Relaxed structures from a DFT study of interstitial B at the coherent twin boundary on (112) in Ta (Im-3m)

They can include metastable forms and reference structures, such as a clean host or a free molecule. Learned potentials proposed many of the starting structures, and made any amorphous part.

A guest at one site (BTa156), relaxed in r2SCAN with the slip held:
157
Lattice="0 -9.348 0 8.5867 4.674 0 0 0 35.1495" pbc="T T T"
B 8.567 -3.938 0.122
Ta 6.378 -2.449 0.639
Ta 0.501 -2.286 0.638
Ta 3.405 -2.307 0.633
Ta 3.452 -7.001 0.666
Ta 6.198 2.251 0.687
Ta 0.728 -6.752 0.826
Ta 5.264 -4.668 2.022
Ta 2.429 -4.588 2.033
Ta 2.412 0.05 1.995
Ta 5.28 -0.021 2.015
Ta 8.097 -4.686 2.115
Ta 8.131 0.106 2.067
Ta 4.306 -6.968 3.389
Ta 1.427 -2.257 3.366
Ta 4.301 -2.308 3.353
Ta 7.182 -2.295 3.391
Ta 7.136 2.346 3.416
Ta 1.479 -6.944 3.463
Ta 0.475 -4.597 4.747
Ta 3.335 -4.601 4.738
Ta 6.194 -4.629 4.738
Ta 3.329 0.043 4.705
Ta 6.19 0.037 4.732
Ta 0.474 0.052 4.776
Ta 2.358 -6.948 6.091
Ta 2.348 -2.269 6.082
Ta 5.206 -2.281 6.073
Ta 8.072 -2.279 6.093
Ta 5.215 2.392 6.086
Ta 8.074 2.392 6.103
Ta 1.391 -4.611 7.395
Ta 4.252 -4.614 7.384
Ta 7.115 -4.621 7.398
Ta 1.392 0.056 7.4
Ta 4.255 0.051 7.382
Ta 7.115 0.051 7.4
Ta 0.539 -6.963 8.791
Ta 3.405 -6.961 8.785
Ta 0.541 -2.289 8.798
Ta 3.407 -2.285 8.789
Ta 6.266 -2.289 8.788
Ta 6.263 2.383 8.792
Ta 1.997 -4.635 10.135
Ta 4.859 -4.635 10.13
Ta 7.72 -4.636 10.138
Ta 1.996 0.039 10.135
Ta 4.86 0.036 10.131
Ta 7.723 0.038 10.139
Ta 0.003 -6.983 11.539
Ta 2.864 -6.982 11.535
Ta 0.002 -2.308 11.542
Ta 2.865 -2.308 11.537
Ta 5.726 -2.308 11.537
Ta 5.725 2.366 11.537
Ta 0.955 -4.653 12.84
Ta 3.817 -4.653 12.838
Ta 6.679 -4.653 12.84
Ta 0.956 0.021 12.84
Ta 3.818 0.02 12.838
Ta 6.679 0.02 12.84
Ta 1.924 -6.998 14.19
Ta 1.925 -2.323 14.19
Ta 4.787 -2.324 14.19
Ta 7.648 -2.324 14.191
Ta 4.786 2.35 14.189
Ta 7.648 2.351 14.191
Ta 0.024 -4.666 15.538
Ta 2.887 -4.667 15.536
Ta 5.749 -4.666 15.536
Ta 0.025 0.008 15.537
Ta 2.887 0.008 15.536
Ta 5.749 0.008 15.537
Ta 0.981 -7.009 16.883
Ta 3.844 -7.009 16.882
Ta 0.982 -2.335 16.884
Ta 3.844 -2.335 16.882
Ta 6.706 -2.335 16.883
Ta 6.706 2.339 16.883
Ta 1.932 -4.678 18.23
Ta 4.795 -4.678 18.229
Ta 7.657 -4.677 18.231
Ta 1.932 -0.004 18.231
Ta 4.794 -0.003 18.229
Ta 7.657 -0.004 18.23
Ta 0.02 -7.02 19.578
Ta 2.882 -7.019 19.576
Ta 0.02 -2.345 19.578
Ta 2.882 -2.346 19.577
Ta 5.744 -2.346 19.577
Ta 5.744 2.329 19.577
Ta 0.975 -4.687 20.923
Ta 3.837 -4.687 20.923
Ta 6.699 -4.686 20.924
Ta 0.975 -0.013 20.924
Ta 3.838 -0.012 20.921
Ta 6.7 -0.012 20.922
Ta 1.932 -7.028 22.269
Ta 1.933 -2.355 22.269
Ta 4.795 -2.353 22.269
Ta 7.656 -2.353 22.27
Ta 4.795 2.321 22.269
Ta 7.657 2.32 22.271
Ta 0.034 -4.696 23.621
Ta 2.897 -4.696 23.621
Ta 5.76 -4.694 23.621
Ta 0.035 -0.02 23.621
Ta 2.897 -0.02 23.617
Ta 5.76 -0.021 23.618
Ta 0.983 -7.035 24.926
Ta 3.846 -7.035 24.921
Ta 0.985 -2.36 24.923
Ta 3.846 -2.36 24.924
Ta 6.707 -2.359 24.927
Ta 6.709 2.314 24.923
Ta 1.831 -4.699 26.326
Ta 4.697 -4.7 26.321
Ta 7.561 -4.697 26.321
Ta 1.835 -0.021 26.322
Ta 4.696 -0.024 26.321
Ta 7.556 -0.028 26.325
Ta 0.391 -7.035 27.673
Ta 3.257 -7.032 27.662
Ta 0.4 -2.363 27.666
Ta 3.259 -2.357 27.664
Ta 6.119 -2.362 27.674
Ta 6.127 2.306 27.669
Ta 2.396 -4.698 29.067
Ta 5.267 -4.706 29.059
Ta 8.139 -4.706 29.07
Ta 2.417 -0.021 29.069
Ta 5.271 -0.035 29.071
Ta 8.124 -0.036 29.073
Ta 1.457 -7.049 30.384
Ta 1.471 -2.374 30.357
Ta 4.346 -2.367 30.375
Ta 7.204 -2.38 30.4
Ta 4.31 2.303 30.356
Ta 7.184 2.277 30.358
Ta 6.212 -4.747 31.643
Ta 0.497 -4.734 31.738
Ta 3.353 -4.718 31.708
Ta 0.526 -0.07 31.701
Ta 6.24 -0.073 31.737
Ta 3.404 -0.044 31.733
Ta 2.468 -2.413 33.034
Ta 8.146 2.213 33.027
Ta 2.442 -7.026 33.083
Ta 5.345 -2.432 33.096
Ta 5.256 2.269 33.058
Ta 8.199 -2.485 33.214
Ta 6.98 -4.963 34.288
Ta 1.657 -0.096 34.326
Ta 4.25 -4.692 34.447
Ta 1.488 -4.608 34.433
Ta 4.435 -0.061 34.442
Ta 7.233 -0.083 34.47
